Relaxed point defects in Ag2CO3 (P21/m)

Each is one defect in a periodic cell, named by the atoms that it adds and removes. Nearby atoms may have rearranged, and its site needn't be the most stable one. Unless it was free, the lattice is the bulk crystal's, which may come from another functional.

C in place of one O atom (Ag24C13O35, charge -2), relaxed in r2SCAN:
72
Lattice="-9.8024 0 0.1287 -4.4254 0 -9.4701 -4.9012 -9.6443 0.0644" pbc="T T T"
O -9.156 -2.337 -9.329
O -14.075 -2.489 -9.248
C -7.963 -2.312 -8.784
Ag -8.398 -5.443 -8.671
C -12.883 -2.513 -8.709
Ag -18.194 -9.014 -8.585
O -7.386 -1.183 -8.577
O -12.319 -3.637 -8.457
O -7.399 -3.422 -8.465
O -12.299 -1.395 -8.445
Ag -13.411 -8.725 -8.198
Ag -13.399 -5.752 -8.134
O -11.169 -8.325 -7.284
O -11.132 -6.104 -7.33
O -6.734 -6.093 -7.175
O -16.601 -8.321 -7.02
C -10.61 -7.217 -6.95
Ag -5.513 -0.698 -6.981
Ag -10.467 -0.65 -7.025
C -15.887 -7.231 -6.944
Ag -5.531 -4.221 -6.934
Ag -10.41 -4.089 -6.882
C -14.46 -7.265 -6.772
O -9.527 -7.22 -6.246
O -4.454 -2.437 -6.136
O -9.352 -2.388 -5.971
Ag -13.557 -8.8 -5.502
C -13.06 -2.485 -5.481
C -8.142 -2.35 -5.489
Ag -8.489 -8.993 -5.402
Ag -13.52 -5.818 -5.412
Ag -8.496 -5.463 -5.389
O -7.511 -3.451 -5.259
O -12.425 -1.379 -5.273
O -12.536 -3.611 -5.175
O -7.589 -1.219 -5.231
O -11.616 -8.342 -4.04
O -11.61 -6.109 -4.035
O -6.706 -8.337 -3.885
O -6.669 -6.106 -3.93
Ag -5.647 -4.116 -3.873
Ag -10.557 -0.719 -3.929
C -10.991 -7.228 -3.838
Ag -5.674 -0.638 -3.803
Ag -10.593 -4.15 -3.733
C -6.11 -7.227 -3.645
O -9.764 -7.227 -3.449
O -14.732 -7.235 -2.959
O -4.565 -2.372 -3.001
O -9.484 -2.432 -2.889
C -3.371 -2.377 -2.475
C -8.291 -2.437 -2.375
Ag -13.645 -9.032 -2.278
O -2.766 -1.263 -2.262
Ag -8.702 -8.88 -2.199
Ag -8.737 -5.569 -2.19
Ag -13.638 -5.46 -2.195
O -2.804 -3.491 -2.17
O -7.701 -3.551 -2.122
O -7.697 -1.321 -2.114
O -11.774 -8.346 -0.86
O -6.798 -6.119 -0.852
O -6.805 -8.348 -0.807
C -11.11 -7.235 -0.792
O -11.764 -6.116 -0.846
O -9.833 -7.236 -0.682
Ag -0.973 -0.733 -0.731
C -6.212 -7.229 -0.582
Ag -5.885 -4.092 -0.623
Ag -5.779 -0.559 -0.553
Ag -10.69 -4.281 -0.411
O -5.003 -7.224 -0.09

C in place of one O atom (Ag24C13O35, charge -1, atomic moments summing to 0.8 μB), relaxed in r2SCAN:
72
Lattice="-9.8024 0 0.1287 -4.4254 0 -9.4701 -4.9012 -9.6443 0.0644" pbc="T T T"
O -9.177 -2.337 -9.314
O -14.08 -2.484 -9.249
C -7.988 -2.314 -8.765
Ag -8.399 -5.439 -8.687
C -12.892 -2.505 -8.702
Ag -18.206 -9.038 -8.588
O -12.33 -3.633 -8.451
O -7.413 -3.424 -8.46
O -7.416 -1.184 -8.541
O -12.302 -1.393 -8.425
Ag -13.359 -8.709 -8.239
Ag -13.366 -5.739 -8.203
O -11.166 -6.117 -7.254
O -11.181 -8.34 -7.227
O -6.679 -6.121 -7.197
O -16.49 -8.348 -7.069
C -15.809 -7.236 -6.97
Ag -5.517 -0.739 -7.003
C -10.61 -7.229 -6.923
Ag -5.567 -4.244 -6.903
Ag -10.415 -4.084 -6.91
Ag -10.462 -0.587 -6.879
C -14.405 -7.241 -6.799
O -9.48 -7.228 -6.293
O -4.464 -2.492 -6.169
O -9.354 -2.331 -6.095
C -8.162 -2.301 -5.554
C -13.073 -2.525 -5.502
Ag -8.517 -9.027 -5.415
Ag -13.464 -8.68 -5.434
Ag -13.476 -5.814 -5.404
Ag -8.52 -5.442 -5.386
O -7.562 -3.409 -5.286
O -12.454 -1.416 -5.271
O -7.609 -1.173 -5.292
O -12.536 -3.65 -5.205
O -11.592 -8.347 -4.005
O -6.686 -8.344 -3.96
O -11.592 -6.115 -4.01
O -6.66 -6.115 -3.984
C -10.966 -7.23 -3.817
Ag -5.695 -4.124 -3.829
Ag -10.603 -0.707 -3.816
Ag -5.691 -0.664 -3.799
C -6.099 -7.233 -3.687
Ag -10.602 -4.151 -3.72
O -9.733 -7.228 -3.449
O -14.737 -7.238 -2.972
O -4.58 -2.393 -3.012
O -9.484 -2.425 -2.941
C -3.39 -2.391 -2.476
C -8.297 -2.428 -2.404
O -2.796 -1.271 -2.251
Ag -13.64 -9.008 -2.236
Ag -8.712 -8.89 -2.205
Ag -8.73 -5.568 -2.184
Ag -13.642 -5.472 -2.194
O -2.815 -3.5 -2.174
O -7.717 -3.545 -2.141
O -7.705 -1.316 -2.135
O -11.766 -8.347 -0.826
O -6.815 -8.346 -0.801
C -11.103 -7.233 -0.766
O -11.761 -6.117 -0.822
O -6.793 -6.116 -0.836
O -9.823 -7.234 -0.66
Ag -1.001 -0.742 -0.722
C -6.217 -7.232 -0.563
Ag -5.905 -4.079 -0.629
Ag -5.791 -0.562 -0.521
Ag -10.699 -4.263 -0.425
O -5.016 -7.233 -0.049
